Relaxed structures from a DFT study of an O vacancy near the interface of HfO2/SiO2 on Si(001)

They can include metastable forms and reference structures, such as a clean host or a free molecule. Learned potentials proposed many of the starting structures, and made any amorphous part.

A periodic cell (H8Hf66O259Si244), relaxed in HSE06:
577
Lattice="10.8885 10.8885 0 -10.8885 10.8885 0 1.0762 -0.3654 37.9438" pbc="T T T"
O -2.581 8.113 0.212
O -8.044 13.613 0.159
O 2.843 13.613 0.161
O -2.58 19.002 0.211
Si -1.433 9.26 0.264
Si -6.864 14.733 0.291
Si 4.024 14.732 0.292
Si -1.432 20.149 0.263
Si 1.587 1.725 0.421
Si 1.996 7.048 0.374
Si -6.796 9.39 0.434
Si 4.092 9.388 0.433
Si 1.586 12.613 0.423
Si 1.997 17.938 0.371
Si -3.696 6.97 0.496
Si -3.695 17.859 0.496
Si -1.723 3.571 0.623
Si -3.392 12.68 0.581
Si 7.497 12.68 0.58
Si -1.724 14.46 0.623
Si 0.231 8.141 1.548
Si 0.232 19.029 1.547
Si -8.074 10.941 1.629
Si 2.814 10.94 1.628
Si 3.014 5.456 1.718
Si -5.267 8.189 1.748
Si 5.622 8.189 1.747
Si -2.418 10.899 1.716
Si 8.471 10.898 1.716
Si -5.229 13.663 1.665
Si 5.66 13.662 1.665
Si 3.014 16.345 1.717
Si -2.594 5.383 1.804
Si -2.594 16.272 1.805
Si 0.089 2.757 1.856
Si 0.088 13.646 1.857
Si -1.118 6.793 2.998
Si -9.379 9.531 3
Si 1.51 9.531 3
Si -3.871 9.569 3.047
Si 7.018 9.569 3.047
Si -6.634 12.266 2.985
Si 4.254 12.265 2.984
Si -1.118 17.681 2.997
Si 1.544 4.157 3.069
Si -6.564 6.799 3.126
Si 4.325 6.799 3.126
Si 1.544 15.046 3.067
Si -1.121 1.29 3.192
Si -3.982 4.106 3.16
Si -1.122 12.179 3.193
Si -3.982 14.995 3.16
Si -2.559 2.706 4.435
Si 0.194 5.486 4.44
Si -7.996 8.188 4.386
Si -2.503 8.163 4.37
Si 2.892 8.188 4.384
Si -5.277 10.913 4.385
Si 5.611 10.912 4.384
Si -7.979 13.627 4.381
Si -2.559 13.595 4.436
Si 2.908 13.627 4.378
Si 0.194 16.374 4.44
Si -2.502 19.05 4.371
Si -5.266 5.465 4.536
Si 5.623 5.465 4.537
Si -10.652 10.833 4.496
Si 0.236 10.833 4.496
Si 1.583 1.37 5.786
Si -1.178 4.091 5.771
Si 4.23 4.082 5.805
Si -3.854 6.835 5.802
Si 1.545 6.846 5.778
Si 7.034 6.835 5.803
Si -6.625 9.543 5.76
Si -1.175 9.498 5.795
Si 4.263 9.543 5.759
Si 9.713 9.496 5.795
Si -3.929 12.253 5.779
Si 1.583 12.26 5.785
Si 6.959 12.252 5.778
Si -1.179 14.98 5.772
Si 4.228 14.97 5.802
Si 1.544 17.733 5.779
Si 0.188 2.727 7.129
Si 2.884 5.473 7.134
Si -5.252 8.19 7.135
Si 5.635 8.19 7.135
Si -2.55 10.887 7.112
Si 8.337 10.885 7.112
Si -5.274 13.618 7.141
Si 0.188 13.616 7.13
Si 5.612 13.617 7.137
Si 2.884 16.36 7.134
Si -2.521 5.448 7.161
Si 0.182 8.159 7.163
Si -7.961 10.906 7.16
Si 2.927 10.906 7.157
Si -2.521 16.336 7.163
Si 0.181 19.046 7.165
Si -1.201 1.363 8.47
Si -3.918 4.084 8.493
Si 1.533 4.116 8.486
Si -6.622 6.81 8.487
Si -1.171 6.808 8.533
Si 4.265 6.813 8.489
Si -9.344 9.528 8.497
Si -3.888 9.549 8.498
Si 1.542 9.534 8.496
Si 6.997 9.549 8.499
Si -6.602 12.27 8.523
Si -1.2 12.253 8.474
Si 4.285 12.269 8.521
Si -3.914 14.973 8.5
Si 1.532 15.005 8.489
Si -1.175 17.698 8.536
Si 2.925 2.79 9.837
Si 0.138 10.873 9.829
Si 11.028 10.871 9.821
Si 8.316 13.597 9.849
Si 2.922 13.673 9.835
Si 0.181 5.442 9.882
Si 5.616 5.45 9.859
Si -7.966 8.177 9.858
Si -2.551 8.178 9.874
Si 2.918 8.184 9.856
Si 8.331 8.179 9.878
Si -5.225 10.912 9.866
Si 5.661 10.913 9.868
Si -2.565 13.599 9.858
Si 0.18 16.333 9.884
Si 5.616 16.335 9.857
Si 1.532 1.381 11.065
Si 1.528 12.274 11.075
Si -1.234 4.085 11.188
Si -3.933 6.818 11.212
Si 1.552 6.822 11.215
Si 6.945 6.824 11.221
Si -6.562 9.531 11.195
Si 4.316 9.54 11.197
Si -1.231 14.982 11.2
Si 1.553 17.708 11.22
Si 4.284 4.116 11.274
Si -1.215 9.54 11.262
Si 9.674 9.544 11.256
Si -3.897 12.25 11.282
Si 6.99 12.251 11.282
Si 4.281 14.997 11.268
Si 0.144 2.656 12.423
Si -7.95 10.975 12.392
Si 2.925 10.974 12.407
Si 0.15 13.556 12.44
Si -2.587 5.462 12.563
Si 2.935 5.533 12.613
Si -5.24 8.175 12.632
Si 0.18 8.168 12.576
Si 5.632 8.189 12.636
Si -2.59 16.361 12.57
Si 2.929 16.4 12.612
Si 0.185 19.069 12.57
Si -2.6 10.848 12.69
Si 8.298 10.857 12.687
Si -5.242 13.626 12.655
Si 5.635 13.619 12.655
Si 1.499 4.05 13.695
Si -9.253 9.611 13.734
Si 1.619 9.603 13.745
Si 1.503 14.936 13.741
Si -1.203 6.812 13.925
Si -6.641 12.205 13.917
Si -1.154 12.225 13.905
Si 4.229 12.214 13.932
Si 9.756 12.216 13.916
Si -1.206 17.726 13.919
Si -3.917 15.027 14.026
Si 6.975 15.013 14.012
Si 4.217 17.806 14.049
Si 4.2 6.951 14.075
Si -3.921 9.474 14.15
Si 6.958 9.498 14.135
Si 2.596 2.529 15.051
Si 0.009 5.179 15.054
Si 0.481 11.065 15.139
Si 2.567 13.384 15.106
Si -0.003 16.096 15.057
Si 0.536 0.198 15.151
Si -2.2 2.971 15.171
Si -7.645 8.778 15.207
Si -5.827 10.404 15.221
Si 5.064 10.426 15.23
Si -2.2 13.87 15.18
Si -5.083 5.747 15.32
Si 5.818 5.791 15.317
Si 3.228 8.826 15.254
Si -2.701 7.828 15.467
Si 8.194 7.882 15.451
O 1.534 1.412 15.587
O 1.497 12.255 15.592
O -1.083 4.083 15.653
O -1.089 14.991 15.653
O -3.886 6.754 15.778
O 7.03 6.787 15.763
H 0.797 5.805 16.138
H 0.768 16.748 16.136
O 3.033 3.34 16.389
O 0.2 10.248 16.534
O -2.726 13.088 16.515
O 8.123 13.095 16.497
O 2.988 14.099 16.5
H -5.549 10.832 16.622
H 5.359 10.856 16.626
O 0.299 21.161 16.556
O 5.097 5.427 16.73
O 2.461 8.794 16.739
O 5.072 16.227 16.718
O 2.46 19.545 16.674
O -2.038 19.077 16.934
O -2.032 8.075 16.954
Si 1.184 9.428 17.548
Si 1.264 20.267 17.523
Si 2.569 3.39 17.937
O -4.446 14.433 17.87
O 6.422 14.391 17.942
O -0.979 16.883 17.95
O -0.874 5.908 17.977
Si -3.049 13.629 18.005
Si 7.831 13.597 18.006
Si 2.461 14.315 18.012
O 1 15.054 18.009
O 1.045 3.98 18.058
Si 5.293 4.65 18.122
Si 5.259 15.494 18.139
Si -1.133 7.492 18.183
O 0.294 8.245 18.191
Si -1.166 18.474 18.174
O 0.293 19.168 18.202
O -1.694 3.477 18.475
O -8.232 12.794 18.542
O -1.695 14.417 18.475
O 3.803 4.216 18.622
Si -0.411 4.489 18.628
Si -0.462 15.492 18.608
O -8.93 10.266 18.683
O 1.71 10.378 18.746
O 3.771 15.058 18.658
O 2.24 12.929 18.784
O -3.436 12.438 18.999
O 7.474 12.362 18.956
O -4.988 5.553 19.29
O 5.943 5.553 19.298
Si -8.825 11.659 19.506
O -1.886 7.718 19.629
O -1.912 18.709 19.621
Si 1.773 11.695 19.707
O 0.562 1.275 19.882
O -4.038 10.05 19.95
O 6.665 10.071 19.983
O -0.185 4.726 20.198
O -1.537 11.246 20.202
Si -3.168 11.416 20.209
O -0.216 15.726 20.175
Si 7.541 11.424 20.253
O 9.134 11.133 20.447
Si -4.502 5.197 20.797
O -7.948 11.498 20.846
Si -4.492 16.075 20.81
O 2.838 11.495 20.91
Si -0.259 11.923 20.937
Si -0.494 1.029 21.05
O -3.058 4.547 21.071
O -3.058 15.409 21.094
Si -1.666 7.971 21.218
Si -1.695 18.897 21.22
Hf -4.823 8.823 21.27
Hf 6.003 8.804 21.316
O -5.596 15.052 21.446
O -4.485 6.677 21.483
O 6.395 6.666 21.498
O 5.298 15.059 21.454
O -0.504 8.939 21.571
O 7.086 12.092 21.641
O -0.514 19.83 21.61
O 3.267 5.77 21.678
O -3.558 11.972 21.665
O 3.282 16.67 21.662
Hf -1.17 4.461 21.821
O -0.679 13.326 21.779
Hf -1.153 15.351 21.806
O -0.854 2.411 21.892
O 4.158 8.239 21.879
O -6.677 8.251 21.877
O -1.578 17.473 22.043
O -1.543 6.569 22.077
O -2.999 8.552 22.056
O 7.859 8.58 22.059
O 1.607 18.63 22.117
O 2.867 3.162 22.174
Si 3.903 4.381 22.203
O 1.567 7.705 22.156
O 2.87 14.057 22.191
Si 3.906 15.278 22.205
O 0.168 0.283 22.327
O 0.135 11.145 22.329
Si 3.029 7.198 22.378
Si 3.062 18.106 22.353
O -5.431 10.285 22.541
O 5.391 10.288 22.581
Hf -7.727 11.944 22.76
Hf 3.167 11.922 22.807
O 0.399 4.8 23.145
Hf 0.703 9.238 23.121
O 0.404 15.714 23.134
Hf 0.73 20.135 23.11
Hf -3.294 6.642 23.322
O -8.262 9.981 23.262
O 2.597 9.956 23.303
Hf -3.29 17.537 23.323
Hf -4.252 11.741 23.507
Hf 6.593 11.745 23.533
O -5.947 12.829 23.533
O 4.92 12.854 23.589
O 1.602 1.827 23.711
O 1.605 12.707 23.714
O -4.404 5.022 23.828
O -4.4 15.914 23.826
Hf -0.434 1.551 23.945
O 3.86 4.604 23.857
O -2.022 4.867 23.945
Hf -0.431 12.439 23.89
O 3.853 15.519 23.855
O -2.014 15.784 23.933
O 3.363 7.22 24.049
O -4.981 7.621 24.048
O 5.89 7.622 24.036
O -2.439 12.943 23.959
O 8.421 12.881 24.006
O 3.377 18.126 24.028
Hf -6.41 9.213 24.097
Hf 4.454 9.203 24.136
Hf 1.858 3.835 24.177
Hf 1.857 14.729 24.163
O 0.6 18.73 24.638
Hf -0.451 6.037 24.724
O 0.58 7.838 24.66
O -0.248 10.639 24.726
O 10.661 10.624 24.73
Hf -0.443 16.939 24.72
O -2.146 7.444 24.781
O -2.141 18.347 24.779
O -4.631 10.173 24.87
O 6.238 10.161 24.891
Hf 5.059 5.931 24.991
O -7.146 11.242 25.044
Hf -3.358 14.523 25.009
Hf 7.513 14.506 25.016
Hf 5.061 16.827 24.99
O 3.733 11.233 25.063
O 0.134 13.96 25.236
O 0.138 3.068 25.259
O 1.39 5.492 25.45
O 1.395 16.388 25.443
O -4.267 12.581 25.501
O 6.593 12.572 25.539
Hf -6.319 13.091 25.676
Hf 4.556 13.097 25.716
O 2.742 3.007 25.885
O 2.729 13.908 25.88
O -5.28 14.907 25.931
O 5.6 14.911 25.934
Hf 2.166 7.326 26.009
O -7.158 8.797 25.999
O 3.721 8.785 26.032
Hf 2.179 18.223 25.996
O -4.175 6.281 26.334
O 6.713 6.285 26.326
O 3.768 6.037 26.506
O -2.259 9.777 26.52
O 8.627 9.78 26.517
O 3.771 16.935 26.504
O -1.086 6.004 26.602
O -1.082 16.9 26.597
Hf -4.04 10.66 26.744
O 1.478 0.782 26.85
Hf -2.569 7.588 26.78
Hf 8.319 7.595 26.777
Hf 10.548 10.437 26.782
Hf -0.343 10.453 26.778
Hf 6.846 10.658 26.753
O -2.889 3.764 26.912
O 1.292 9.135 26.867
Hf -7.843 10.488 26.892
Hf 3.034 10.483 26.913
O 1.476 11.678 26.853
O -2.884 14.66 26.912
O 1.304 20.021 26.86
O -0.941 1.464 27.046
O -0.939 12.365 27.049
Hf 0.945 13.615 27.139
Hf 0.956 2.718 27.16
O -6.168 11.806 27.325
O 4.703 11.797 27.35
O -4.373 8.844 27.555
O 6.522 8.839 27.563
Hf -4.363 4.929 27.9
Hf -4.361 15.821 27.895
O -0.901 7.935 28.022
O -0.892 18.837 28.01
O 1.955 6.912 28.062
O 1.956 17.8 28.054
O -0.486 3.921 28.201
O -3.612 12.043 28.173
O 7.274 12.035 28.188
O -0.485 14.818 28.197
O 2.258 3.797 28.315
O 2.254 14.68 28.309
Hf -1.999 13.404 28.381
Hf 8.888 13.395 28.379
Hf 3.397 5.48 28.491
O -2.847 6.181 28.547
O -5.965 14.591 28.474
O 4.922 14.578 28.467
Hf 3.389 16.366 28.485
O -2.843 17.077 28.54
Hf -0.915 5.865 28.745
Hf -0.911 16.762 28.737
O -5.66 6.41 28.843
O 5.233 6.415 28.844
O -8.09 9.729 28.855
O 2.785 9.729 28.871
O -0.255 10.337 28.861
O 10.645 10.337 28.863
Hf 0.842 8.521 28.97
Hf 0.856 19.411 28.966
Hf -5.279 12.783 29.196
Hf 5.606 12.776 29.206
O 0.938 1.878 29.354
Hf -5.113 8.352 29.383
Hf 5.778 8.352 29.39
O 0.928 12.767 29.361
O -3.578 14.366 29.409
O 7.311 14.361 29.411
O -5.474 10.505 29.645
O 5.412 10.502 29.655
O -7.147 12.412 29.888
O 3.737 12.409 29.899
O 0.192 6.945 30.109
O 0.193 17.84 30.103
Hf 2.369 2.985 30.2
Hf 2.362 13.872 30.196
O -1.613 12.768 30.268
O 9.284 12.767 30.266
O 2.902 5.119 30.373
O -3.505 8.233 30.371
O 7.387 8.23 30.375
O 2.898 16.008 30.367
Hf -7.273 10.383 30.515
Hf 3.613 10.38 30.526
Hf 0.012 11.382 30.577
Hf 10.907 11.383 30.577
O -1.333 4.652 30.762
O -1.333 15.542 30.759
O -6.462 8.502 30.892
O 4.426 8.499 30.899
O 0.916 9.367 30.878
O 0.933 20.258 30.874
O -5.021 13.388 31.243
O 5.867 13.385 31.248
Hf -2.948 14.138 31.398
Hf 7.941 14.137 31.398
O 1.958 0.86 31.599
O 1.95 11.742 31.604
O 1.078 3.695 31.666
O 1.078 14.586 31.666
Si -3.163 8.418 31.936
Si 7.73 8.416 31.94
Si -0.29 4.502 31.975
Si -0.291 15.393 31.973
O 3.527 3.401 32.055
O -3.804 4.926 32.092
Hf 0.285 7.872 32.136
O 3.526 14.291 32.052
O -3.805 15.816 32.092
Hf 0.29 18.765 32.133
O -1.704 7.853 32.184
O -1.698 18.742 32.186
O 2.413 7.224 32.259
O -3.408 9.96 32.327
O 7.485 9.958 32.328
O -0.997 10.992 32.275
O 9.897 10.987 32.272
O 2.416 18.114 32.254
Hf 2.532 5.198 32.457
Si -6.047 13.494 32.511
Si 4.837 13.493 32.512
Hf 2.533 16.087 32.453
O 0.369 5.821 32.614
O -3.056 12.605 32.634
O 7.839 12.602 32.631
O 0.37 16.714 32.609
O 3.219 9.85 32.702
O -7.666 9.852 32.696
O -4.364 7.596 32.754
O 6.528 7.596 32.758
O 4.746 5.965 32.947
Si -2.462 11.145 32.928
Si 8.432 11.143 32.928
O -6.63 12.018 32.879
O 4.251 12.018 32.88
O 4.746 16.853 32.943
Hf -6.816 7.967 32.957
Hf 4.07 7.966 32.961
Si -8.137 11.372 32.99
Si 2.744 11.37 32.995
O -1.093 3.6 33.092
Si -4.496 5.949 33.096
Si 6.394 5.949 33.098
O -1.093 14.492 33.091
O 0.297 8.716 33.932
O -5.455 14.2 33.855
O 5.43 14.198 33.856
O 0.3 19.605 33.931
O 1.926 0.789 34.307
O 1.922 11.675 34.313
O 2.454 5.22 34.418
O 2.454 16.11 34.414
O -3.695 5.847 34.512
O -3.693 16.734 34.513
O -2.612 10.965 34.551
O 8.282 10.965 34.551
Si -0.891 3.441 34.75
Si -0.891 14.33 34.749
O 3.43 7.632 34.818
O 3.432 18.522 34.813
O 0.63 2.885 35.101
O 0.631 13.775 35.101
O 3.492 2.522 35.342
O -1.255 4.909 35.304
O -1.623 7.458 35.253
O -2.082 13.396 35.266
O 3.491 13.408 35.343
O 8.805 13.396 35.268
O -1.253 15.798 35.306
O -1.621 18.347 35.252
Si 2.455 6.47 35.438
Si -0.131 8.137 35.365
Si -5.774 13.676 35.381
Si 5.114 13.673 35.381
Si 2.458 17.36 35.434
Si -0.129 19.026 35.363
Si 1.961 1.946 35.453
Si -2.403 6.06 35.484
O -4.678 12.461 35.516
O 6.211 12.458 35.514
Si 1.959 12.835 35.455
Si -2.401 16.948 35.484
Si -3.067 12.136 35.564
Si 7.823 12.135 35.563
O 0.949 6.993 35.724
O 0.951 17.882 35.723
O -0.089 9.21 36.614
O -5.457 14.671 36.634
O 5.432 14.668 36.634
O -0.087 20.098 36.613
O 1.87 1.246 36.91
O 2.87 5.905 36.905
O 1.868 12.136 36.913
O 2.874 16.795 36.901
O -3.033 6 36.979
O -3.031 16.89 36.979
O -2.742 11.684 37.069
O 8.147 11.683 37.069
H -0.171 3.628 37.235
H -5.075 9.602 37.169
H 5.813 9.598 37.167
H -0.17 14.516 37.236
O -6.807 7.898 37.904
O 4.081 7.896 37.905
